Relaxed structures from a DFT study of interstitial O in a stack of amorphous SiO2 between Ru(0001) electrodes with 1.1 more O per nm²

They can include metastable forms and reference structures, such as a clean host or a free molecule. Learned potentials proposed many of the starting structures, and made any amorphous part.

A periodic cell (O75Ru75Si36), relaxed in HSE06:
186
Lattice="9.7515 0 0 0.3751 9.7442 0 0.5397 -0.2174 29.5115" pbc="T T T"
Ru 2.268 1.156 0.045
Ru 4.908 1.837 0.026
Ru 0.358 3.159 0.047
Ru 9.444 0.463 0.09
Ru 7.561 2.517 0.095
Ru 3.088 3.819 0.078
Ru 5.689 4.434 0.082
Ru 8.317 5.017 0.055
Ru 1.249 5.72 0.084
Ru 3.732 6.31 0.061
Ru 6.468 7.006 0.09
Ru 9.055 7.699 0.099
Ru 1.94 8.349 0.139
Ru 4.573 8.911 0.077
Ru 7.189 9.585 0.114
Ru 1.185 0.107 2.104
Ru 3.798 0.75 2.07
Ru 6.425 1.397 2.063
Ru 9.071 2.042 2.097
Ru 1.928 2.695 2.056
Ru 4.557 3.338 2.071
Ru 7.179 4.001 2.099
Ru 9.807 4.632 2.106
Ru 2.682 5.28 2.116
Ru 5.312 5.946 2.077
Ru 7.929 6.582 2.094
Ru 0.769 7.212 2.129
Ru 3.448 7.872 2.132
Ru 6.074 8.534 2.116
Ru 8.691 9.187 2.108
Ru 9.446 0.535 4.193
Ru 2.335 1.201 4.212
Ru 4.962 1.825 4.2
Ru 7.556 2.471 4.218
Ru 0.443 3.128 4.234
Ru 3.07 3.758 4.22
Ru 5.682 4.44 4.192
Ru 8.329 5.07 4.224
Ru 1.191 5.722 4.224
Ru 3.832 6.366 4.215
Ru 6.447 7.015 4.226
Ru 9.063 7.674 4.234
Ru 1.934 8.317 4.205
Ru 4.569 8.98 4.189
Ru 7.188 9.643 4.219
Ru 1.205 0.095 6.308
Ru 6.44 1.403 6.305
Ru 1.935 2.698 6.324
Ru 9.814 4.642 6.346
Ru 2.7 5.289 6.346
Ru 5.312 5.955 6.345
Ru 7.946 6.569 6.309
Ru 0.828 7.245 6.328
Ru 3.425 7.895 6.321
Ru 6.056 8.545 6.34
Ru 8.692 9.198 6.33
Ru 3.829 0.754 6.365
Ru 9.056 2.054 6.364
Ru 4.564 3.323 6.372
Ru 7.194 3.985 6.354
Ru 9.52 0.514 8.326
Ru 5.631 4.466 8.346
Ru 9.012 7.729 8.323
Ru 1.951 8.363 8.35
Ru 4.471 8.931 8.348
Ru 2.354 1.168 8.362
Ru 4.813 1.87 8.425
Ru 7.642 2.545 8.412
Ru 0.38 3.121 8.365
Ru 3.127 3.788 8.371
Ru 8.313 5.036 8.4
Ru 1.238 5.715 8.352
Ru 3.781 6.355 8.352
Ru 6.504 7.09 8.353
Ru 7.208 9.583 8.39
O 6.415 1.451 9.475
O 7.809 7.799 10.014
O 8.133 5.192 10.374
Si 8.101 6.609 11.119
O 9.55 6.862 11.847
O 6.874 6.708 12.18
O 5.502 8.938 12.624
O 2.686 0.564 12.867
O 4.335 6.524 13.009
O 1.855 5.648 13.137
Si 5.722 7.369 13.071
Si 0.715 6.826 13.167
O 1.509 8.216 13.381
Si 4.196 0.223 13.46
O 4.943 1.589 13.916
Si 3.32 5.593 13.87
O 4.046 4.143 14.025
Si 2.379 9.364 14.057
O 9.431 6.735 14.409
O 6.221 7.343 14.596
O 0.381 2.71 14.74
O 3.887 9.028 14.65
O 7.954 4.437 14.767
Si 4.364 2.793 14.869
O 1.185 0.36 15.236
O 2.959 2.277 15.436
O 2.984 6.151 15.36
Si 8.694 5.786 15.451
Si 9.018 3.503 15.583
Si 1.439 1.898 15.681
O 5.364 3.001 16.131
O 9.756 4.837 16.242
Si 6.3 7.26 16.189
O 7.732 6.563 16.468
O 8.484 2.518 16.776
O 5.096 6.393 16.845
Si 3.468 6.543 16.835
O 6.318 8.74 16.809
O 1.176 2.3 17.238
O 3.112 8.078 17.218
Si 5.624 2.719 17.715
O 6.308 1.275 17.997
O 2.723 5.672 17.997
Si 9.537 2.58 18.051
Si 6.218 9.501 18.222
O 6.579 3.815 18.397
O 4.196 2.804 18.468
Si 3.408 8.647 18.706
O 4.697 9.587 18.738
O 9.186 4.005 18.756
O 2.16 9.529 19.146
O 9.6 1.512 19.268
Si 7.721 4.432 19.337
O 7.047 8.68 19.328
O 7.389 6.009 19.371
Si 2.823 5.982 19.607
O 3.699 7.359 19.673
Si 1.208 1.004 20.017
Si 3.643 3.065 19.955
O 2.259 2.239 20.147
O 3.436 4.643 20.238
Si 7.54 7.404 20.165
O 9.105 7.616 20.412
O 1.534 6.326 20.502
O 7.731 3.839 20.848
O 4.782 2.663 21.046
O 0.863 0.38 21.449
Si 10.07 6.823 21.426
O 6.781 7.258 21.595
O 9.397 5.5 22.072
Si 8.505 4.16 22.222
O 3.596 1.034 22.568
Si 4.658 2.251 22.591
O 10.308 7.878 22.631
O 9.416 2.92 22.746
Si 1.296 9.31 22.834
Si 6.694 7.875 23.083
O 7.747 9.13 23.165
O 5.985 1.623 23.254
O 7.364 4.372 23.335
O 5.223 8.495 23.301
O 2.702 8.736 23.368
O 4.15 3.494 23.501
Si 4.05 9.538 23.597
O 0.527 0.698 23.941
Si 6.94 0.638 24.108
Si 9.512 2.11 24.158
O 6.943 6.758 24.231
O 8.065 1.622 24.677
Si 7.076 5.203 24.679
O 3.794 0.506 25.047
Si 4.218 4.114 24.993
O 3.27 5.392 25.175
O 6.282 -0.145 25.349
O 10.103 3.108 25.297
O 5.723 4.595 25.328
O 8.248 4.977 25.758
O 3.672 2.971 26.041
Si 9.634 4.328 26.301
O 0.945 5.558 26.272
Si 3.832 1.416 26.368
Si 2.483 6.036 26.442
O 2.726 7.659 26.385
Si 6.349 9.539 26.921
O 5.275 1.29 27.185
O 2.736 0.604 27.289
O 5.056 8.558 27.32
Si 3.339 8.648 27.55
O 7.701 9.18 27.649
O 9.459 3.74 27.81
O 3.042 5.452 27.863

A periodic cell (O75Ru75Si36), relaxed in HSE06:
186
Lattice="9.7515 0 0 0.3751 9.7442 0 0.5397 -0.2174 29.5115" pbc="T T T"
Ru 2.254 1.203 0.011
Ru 0.347 3.218 0.019
Ru 3.053 3.874 0.037
Ru 5.678 4.484 0.05
Ru 8.296 5.067 0.018
Ru 3.715 6.364 0.032
Ru 9.426 0.51 0.065
Ru 7.537 2.564 0.054
Ru 1.23 5.768 0.059
Ru 6.445 7.057 0.058
Ru 9.036 7.752 0.068
Ru 1.92 8.407 0.112
Ru 4.55 8.961 0.054
Ru 7.168 9.636 0.092
Ru 3.777 0.801 2.04
Ru 6.405 1.454 2.038
Ru 1.912 2.748 2.02
Ru 4.54 3.392 2.037
Ru 5.297 5.994 2.043
Ru 1.161 0.162 2.083
Ru 9.043 2.092 2.069
Ru 7.155 4.05 2.059
Ru 9.785 4.687 2.07
Ru 2.662 5.337 2.09
Ru 7.908 6.635 2.06
Ru 0.754 7.267 2.093
Ru 3.429 7.929 2.105
Ru 6.051 8.585 2.087
Ru 8.666 9.243 2.081
Ru 9.421 0.589 4.19
Ru 2.305 1.257 4.176
Ru 4.926 1.888 4.163
Ru 7.542 2.536 4.198
Ru 0.438 3.188 4.187
Ru 3.053 3.819 4.179
Ru 5.666 4.484 4.18
Ru 8.301 5.131 4.186
Ru 1.162 5.778 4.193
Ru 3.813 6.433 4.183
Ru 6.428 7.074 4.198
Ru 9.055 7.72 4.193
Ru 1.915 8.372 4.183
Ru 4.554 9.046 4.179
Ru 7.165 9.684 4.206
Ru 1.187 0.146 6.28
Ru 3.796 0.805 6.321
Ru 6.407 1.463 6.304
Ru 9.065 2.112 6.287
Ru 1.918 2.753 6.292
Ru 4.55 3.405 6.323
Ru 7.152 4.066 6.291
Ru 9.784 4.692 6.313
Ru 2.669 5.353 6.313
Ru 5.287 6.001 6.312
Ru 7.923 6.629 6.298
Ru 0.813 7.313 6.297
Ru 3.418 7.955 6.31
Ru 6.024 8.584 6.284
Ru 8.682 9.244 6.286
Ru 6.861 0.024 8.347
Ru 9.338 0.636 8.342
Ru 2.325 1.235 8.326
Ru 4.838 1.896 8.322
Ru 7.585 2.465 8.334
Ru 0.478 3.205 8.323
Ru 3.055 3.862 8.322
Ru 5.64 4.503 8.333
Ru 8.271 5.089 8.347
Ru 1.216 5.785 8.323
Ru 3.729 6.41 8.323
Ru 6.509 7.11 8.342
Ru 8.986 7.71 8.306
Ru 1.983 8.407 8.335
Ru 4.489 9.068 8.332
O 7.936 1.052 9.72
O 7.825 7.709 10.008
O 8.125 5.107 10.32
Si 8.109 6.515 11.094
O 9.563 6.754 11.817
O 6.885 6.613 12.161
O 5.522 8.866 12.599
O 2.709 0.499 12.824
O 4.345 6.46 12.981
Si 5.738 7.296 13.044
O 1.866 5.585 13.122
Si 0.725 6.762 13.139
O 1.517 8.157 13.334
Si 4.214 0.154 13.43
Si 3.333 5.531 13.846
O 4.957 1.522 13.889
O 4.052 4.077 13.992
Si 2.387 9.305 14.011
O 9.44 6.696 14.382
O 6.231 7.275 14.571
O 3.891 8.965 14.616
O 0.4 2.668 14.703
O 7.969 4.397 14.733
Si 4.377 2.73 14.837
O 1.191 0.309 15.184
O 3.006 6.093 15.337
O 2.976 2.209 15.409
Si 8.706 5.744 15.424
Si 9.036 3.462 15.543
Si 1.45 1.843 15.641
O 5.378 2.958 16.096
O 9.772 4.794 16.207
Si 6.313 7.214 16.164
O 7.744 6.516 16.446
O 8.497 2.479 16.737
O 5.106 6.359 16.833
Si 3.478 6.502 16.811
O 6.334 8.702 16.766
O 1.186 2.247 17.199
O 3.111 8.038 17.187
Si 5.639 2.686 17.681
O 6.318 1.239 17.961
Si 9.549 2.54 18.012
O 2.727 5.637 17.973
Si 6.227 9.465 18.178
O 4.211 2.78 18.435
O 6.596 3.779 18.363
O 9.202 3.967 18.718
Si 3.417 8.611 18.672
O 4.705 9.554 18.69
O 2.171 9.488 19.129
O 9.61 1.475 19.231
Si 7.739 4.398 19.302
O 7.406 5.975 19.346
O 7.054 8.644 19.285
Si 2.832 5.953 19.581
O 3.717 7.325 19.639
Si 3.652 3.037 19.92
Si 1.217 0.973 19.985
O 2.271 2.207 20.107
Si 7.55 7.377 20.13
O 3.437 4.612 20.213
O 9.115 7.596 20.38
O 1.548 6.311 20.481
O 7.751 3.807 20.814
O 4.792 2.639 21.012
O 0.864 0.368 21.424
Si 10.079 6.807 21.398
O 6.788 7.248 21.56
O 9.404 5.483 22.041
Si 8.513 4.144 22.191
O 3.585 1.042 22.55
Si 4.659 2.248 22.562
O 10.31 7.864 22.603
O 9.423 2.909 22.729
Si 1.295 9.297 22.807
Si 6.693 7.871 23.045
O 7.747 9.125 23.136
O 5.979 1.617 23.235
O 7.364 4.366 23.294
O 5.225 8.5 23.257
O 2.704 8.727 23.339
O 4.158 3.506 23.458
Si 4.049 9.536 23.567
O 0.524 0.682 23.918
Si 6.937 0.63 24.082
Si 9.513 2.096 24.137
O 6.933 6.753 24.193
Si 7.078 5.198 24.637
O 8.063 1.613 24.652
O 3.791 0.496 25.021
Si 4.224 4.12 24.953
O 3.289 5.406 25.147
O 6.279 -0.154 25.323
O 10.101 3.092 25.281
O 5.732 4.584 25.296
O 8.258 4.983 25.709
O 3.661 2.976 25.99
O 0.958 5.548 26.235
Si 3.823 1.424 26.329
Si 9.635 4.328 26.267
Si 2.489 6.041 26.411
O 2.719 7.665 26.357
Si 5.964 -0.194 26.894
O 5.268 1.306 27.144
O 2.722 0.624 27.254
O 5.039 8.58 27.3
Si 3.32 8.667 27.517
O 7.685 9.187 27.631
O 9.442 3.763 27.783
O 3.043 5.464 27.84
Ru 5.422 1.675 29.496
